Relaxed crystal structures

Hf4Al11Si (Pmmm), relaxed in r2SCAN+rVV10:
{"group": "Pmmm", "cell": {"a": 3.939, "b": 3.979, "c": 16.903}, "sites": [["Hf", "2q", 0, 0, 0.1211], ["Hf", "2t", 0.5, 0.5, 0.3849], ["Al", "1b", 0.5, 0, 0], ["Al", "1d", 0.5, 0, 0.5], ["Al", "1e", 0, 0.5, 0], ["Al", "2q", 0, 0, 0.3728], ["Al", "2r", 0, 0.5, 0.2511], ["Al", "2s", 0.5, 0, 0.2511], ["Al", "2t", 0.5, 0.5, 0.125], ["Si", "1g", 0, 0.5, 0.5]]}

HfIn2SiTe (P4/nmm), relaxed in r2SCAN+rVV10:
{"group": "P4/nmm", "origin": 1, "cell": {"a": 3.674, "c": 17.063}, "sites": [["Si", "2a", 0, 0, 0], ["Hf", "2c", 0, 0.5, 0.1215], ["Te", "2c", 0, 0.5, 0.8002], ["In", "2c", 0, 0.5, 0.3348], ["In", "2c", 0, 0.5, 0.5572]]}

HfRuSi (P-62m), relaxed in r2SCAN+rVV10:
{"group": "P-62m", "cell": {"a": 6.611, "c": 3.661}, "sites": [["Hf", "3g", 0.585, 0, 0.5], ["Ru", "3f", 0.2456, 0, 0], ["Si", "2c", "1/3", "2/3", 0], ["Si", "1b", 0, 0, 0.5]]}

HfReSi (P-62m), relaxed in r2SCAN+rVV10:
{"group": "P-62m", "cell": {"a": 6.922, "c": 3.371}, "sites": [["Hf", "3g", 0.5973, 0, 0.5], ["Re", "3f", 0.2557, 0, 0], ["Si", "2c", "1/3", "2/3", 0], ["Si", "1b", 0, 0, 0.5]]}

ScHf2Ru3Si3 (Amm2), relaxed in r2SCAN+rVV10:
{"group": "Amm2", "cell": {"a": 3.557, "b": 11.629, "c": 6.684}, "sites": [["Sc", "2b", 0.5, 0, 0.587], ["Hf", "4e", 0.5, 0.2941, 0.7012], ["Ru", "2a", 0, 0, 0.243], ["Ru", "4d", 0, 0.1243, 0.8756], ["Si", "4d", 0, 0.3348, -0.0028], ["Si", "2b", 0.5, 0, -0.0031]]}

ScHf2Os3Si3 (Amm2), relaxed in r2SCAN+rVV10:
{"group": "Amm2", "cell": {"a": 3.599, "b": 11.573, "c": 6.665}, "sites": [["Sc", "2b", 0.5, 0, 0.59], ["Hf", "4e", 0.5, 0.294, 0.7052], ["Os", "2a", 0, 0, 0.2475], ["Os", "4d", 0, 0.1249, 0.8782], ["Si", "4d", 0, 0.3352, 0.0011], ["Si", "2b", 0.5, 0, -0.0003]]}

Hf3ReRu2Si3 (Amm2), relaxed in r2SCAN+rVV10:
{"group": "Amm2", "cell": {"a": 3.531, "b": 11.606, "c": 6.781}, "sites": [["Hf", "2b", 0.5, 0, 0.589], ["Hf", "4e", 0.5, 0.2972, 0.707], ["Re", "2a", 0, 0, 0.248], ["Ru", "4d", 0, 0.124, 0.876], ["Si", "4d", 0, 0.332, 0.0027], ["Si", "2b", 0.5, 0, -0.0101]]}

LuHf2Ru3Si3 (Amm2), relaxed in r2SCAN+rVV10:
{"group": "Amm2", "cell": {"a": 3.583, "b": 11.724, "c": 6.726}, "sites": [["Lu", "2b", 0.5, 0, 0.583], ["Hf", "4e", 0.5, 0.294, 0.6967], ["Ru", "2a", 0, 0, 0.2367], ["Ru", "4d", 0, 0.1241, 0.8731], ["Si", "4d", 0, 0.3313, -0.0092], ["Si", "2b", 0.5, 0, -0.0028]]}

LuHf2Ru3Si3 (Ima2), relaxed in r2SCAN+rVV10:
{"group": "Ima2", "cell": {"a": 7.234, "b": 11.597, "c": 6.736}, "sites": [["Hf", "4b", 0.25, -0.0036, 0], ["Hf", "4b", 0.25, 0.1975, 0.384], ["Lu", "4b", 0.25, 0.7141, 0.8665], ["Ru", "4a", 0, 0, 0.339], ["Ru", "8c", -0.0268, 0.6222, 0.2089], ["Si", "4b", 0.25, -0.0182, 0.5929], ["Si", "8c", -0.0093, 0.6663, 0.5822]]}

ScHf2Ru3Si3 (Ima2), no spin, relaxed in r2SCAN+rVV10:
{"group": "Ima2", "cell": {"a": 7.172, "b": 11.532, "c": 6.695}, "sites": [["Hf", "4b", 0.25, -0.002, 0], ["Hf", "4b", 0.25, 0.1983, 0.385], ["Sc", "4b", 0.25, 0.7142, 0.8686], ["Ru", "4a", 0, 0, 0.3392], ["Ru", "8c", -0.0242, 0.6229, 0.2107], ["Si", "4b", 0.25, -0.0191, 0.5906], ["Si", "8c", -0.0033, 0.668, 0.5848]]}

LuHf2Ru3Si3 (Ama2), relaxed in r2SCAN+rVV10:
{"group": "Ama2", "cell": {"a": 7.182, "b": 11.651, "c": 6.752}, "sites": [["Hf", "4b", 0.25, 0.0004, 0], ["Hf", "4b", 0.25, 0.2065, 0.382], ["Lu", "4b", 0.25, 0.7958, 0.3833], ["Ru", "4a", 0, 0, 0.3428], ["Ru", "8c", -0.0079, 0.122, 0.7134], ["Si", "4b", 0.25, 0.0056, 0.5914], ["Si", "8c", 0.0001, 0.6656, 0.5881]]}
